Relaxed surfaces of RuMgAl7Ag7F32 (P1)

Miller indices refer to the conventional cell with roughly a = 10.1 Å, b = 10.1 Å, c = 7.9 Å, alpha = 119.4°, beta = 61.3°, gamma = 90.7°. A slab's termination, or an adsorbate's site, needn't be the most stable one. Unless it was free, the lattice is the bulk crystal's, which may come from another functional.

A (001) slab (14 Ag, 14 Al, 64 F, 2 Mg and 2 Ru atoms, net moment 8 μB), relaxed in r2SCAN with the first 24 atoms held:
96
Lattice="10.0867 0 0 0.1366 10.0952 0 0 0 25.6896" pbc="T T F"
F 9.92 0.198 11.634
F 2.248 2.706 11.746
F 0.094 4.925 11.725
F 2.86 7.454 11.699
F 7.57 7.671 11.712
F 5.312 9.777 11.727
F 4.92 5.395 11.776
F 7.902 2.368 11.902
Ag 7.563 0.066 12.55
Ag 10.081 2.539 12.633
Ag 2.54 5.102 12.666
Ag 5.147 7.596 12.687
Ag 3.766 1.281 13.032
Ag 6.297 3.704 13.003
Ru 8.881 6.335 13.138
Ag 1.425 8.899 13.078
F 0.831 6.567 13.79
F 1.411 1.098 13.949
F 4.032 3.551 13.922
F 6.042 1.391 13.988
F 8.65 4.233 14.024
F 6.772 6.26 14.042
F 8.99 8.519 14.041
F 3.812 9.155 13.956
Ag 10.166 7.566 7.638
Ag 7.685 5.06 7.689
Ag 2.659 10.041 7.662
F 7.135 2.785 7.973
Ru 5.091 2.555 8.122
F 10.066 5.311 8.142
F 7.821 7.349 8.146
F 0.399 9.815 8.122
F 4.805 0.302 8.215
F 2.921 2.416 8.235
F 5.216 4.806 8.245
F 2.402 7.73 8.194
F 9.169 1.453 9.512
F 1.07 3.581 9.675
F 4.096 6.568 9.663
F 6.174 8.565 9.665
F 8.709 9.06 9.838
Al 10.078 0.014 9.885
F 1.552 1.038 9.891
F 8.658 4.142 9.852
Al 0.074 5.074 9.922
Al 7.662 7.584 9.913
F 3.659 9.086 9.921
F 6.489 0.958 9.953
Mg 7.672 2.502 10.005
Al 2.495 2.57 10.024
F 3.551 4.063 10.043
Al 5.066 5.121 10.033
F 1.581 6.079 9.987
F 6.616 6.077 9.983
Al 2.624 7.564 9.954
Al 5.191 10.033 10
F 9.179 6.604 10.13
F 1.156 8.619 10.213
F 4.022 1.52 10.277
F 5.993 3.582 10.253
F 2.818 5.26 15.257
F 7.74 0.24 15.415
F 9.831 2.356 15.365
F 4.931 7.408 15.394
F 2.3 2.782 15.611
F 2.415 7.921 15.629
Al 1.238 1.311 15.721
F 7.343 2.791 15.653
Al 3.81 3.827 15.686
F 5.323 4.887 15.651
Al 3.859 8.912 15.739
Al 6.273 1.317 15.754
Al 8.81 3.844 15.812
F 0.203 4.783 15.808
Al 6.364 6.349 15.831
Al 8.893 8.867 15.842
F 0.276 9.943 15.753
F 5.373 9.922 15.769
Mg 1.293 6.376 15.85
F 7.36 7.865 15.868
F 2.706 0.299 15.985
F 4.833 2.363 15.988
F 7.782 5.297 16.154
F 9.84 7.457 16.172
F 3.615 4.052 17.412
F 6.53 1.154 17.49
F 1.024 1.571 17.457
F 8.955 3.503 17.54
F 4.062 8.671 17.483
F 6.035 6.539 17.557
F 8.643 9.2 17.581
F 1.614 6.089 17.756
Ag 1.272 3.855 18.031
Ag 8.835 1.299 18.129
Ag 3.795 6.357 18.084
Ag 6.323 8.925 18.084

A (001) slab (14 Ag, 14 Al, 64 F, 2 Mg and 2 Ru atoms, net moment 6.1 μB), relaxed in r2SCAN with the first 24 atoms held:
96
Lattice="10.0867 0 0 0.1366 10.0952 0 0 0 26.4184" pbc="T T F"
F 9.92 0.198 11.971
F 2.86 7.454 12.036
F 7.57 7.671 12.049
F 2.248 2.706 12.083
F 0.094 4.925 12.062
F 4.92 5.395 12.113
F 5.312 9.777 12.064
F 7.902 2.368 12.239
Ag 7.563 0.066 12.887
Ag 10.081 2.539 12.97
Ag 2.54 5.102 13.003
Ag 5.147 7.596 13.024
Ag 6.297 3.704 13.34
Ag 3.766 1.281 13.369
Ag 1.425 8.899 13.415
Ru 8.881 6.335 13.475
F 0.831 6.567 14.127
F 1.411 1.098 14.286
F 6.042 1.391 14.325
F 4.032 3.551 14.259
F 3.812 9.155 14.293
F 8.65 4.233 14.361
F 6.772 6.26 14.379
F 8.99 8.519 14.378
Ag 0.184 7.475 7.788
Ag 7.703 0.021 8.111
F 7.002 2.39 8.341
Ru 5.018 2.507 8.401
F 5.011 0.443 8.549
F 0.077 5.318 8.466
F 2.368 7.672 8.531
F 7.886 7.679 8.451
F 0.16 9.742 8.469
F 2.998 2.543 8.598
F 5.125 4.537 8.6
F 9.125 1.431 9.873
F 1.074 3.577 10.044
F 4.097 6.52 9.986
F 6.176 8.594 10.013
Al 0.033 0.003 10.2
F 1.533 1.059 10.189
F 8.674 4.132 10.19
Al 10.15 5.079 10.18
F 6.586 6.105 10.209
Al 2.629 7.567 10.226
Al 7.667 7.569 10.195
F 3.697 9.071 10.214
Al 2.502 2.571 10.33
Mg 7.637 2.555 10.308
Al 5.076 5.081 10.341
Al 5.171 10.059 10.326
F 1.573 6.084 10.413
F 8.69 9.081 10.351
F 6.521 0.934 10.462
F 3.553 4.06 10.516
F 9.151 6.596 10.451
F 1.185 8.642 10.586
F 3.997 1.484 10.659
F 6.053 3.639 10.742
F 2.858 5.269 15.699
F 9.817 2.331 15.765
F 7.733 0.23 15.892
F 4.927 7.406 15.877
F 2.389 7.932 15.93
Al 1.236 1.313 16.015
F 2.28 2.811 16.018
F 7.326 2.8 15.953
Al 3.818 3.815 15.976
F 5.356 4.85 15.952
Mg 1.289 6.343 16.032
F 0.305 9.915 16.045
Al 6.254 1.284 16.071
Al 8.815 3.827 16.085
Al 6.391 6.359 16.142
Al 3.869 8.926 16.06
F 0.227 4.74 16.21
Al 8.879 8.835 16.156
F 5.366 9.915 16.224
F 2.703 0.321 16.31
F 4.806 2.347 16.317
F 7.377 7.845 16.324
F 7.815 5.286 16.478
F 9.873 7.429 16.497
F 6.503 1.428 17.845
F 1.028 1.488 17.799
F 3.739 4.031 17.774
F 3.762 8.702 17.841
F 8.85 3.507 17.876
F 6.064 6.224 17.908
F 8.96 9.163 17.938
F 1.602 6.226 18.055
Ag 6.254 3.795 18.223
Ag 1.327 8.72 18.164
Ag 1.303 3.876 18.271
Ag 8.784 1.26 18.449
Ag 3.838 6.415 18.379
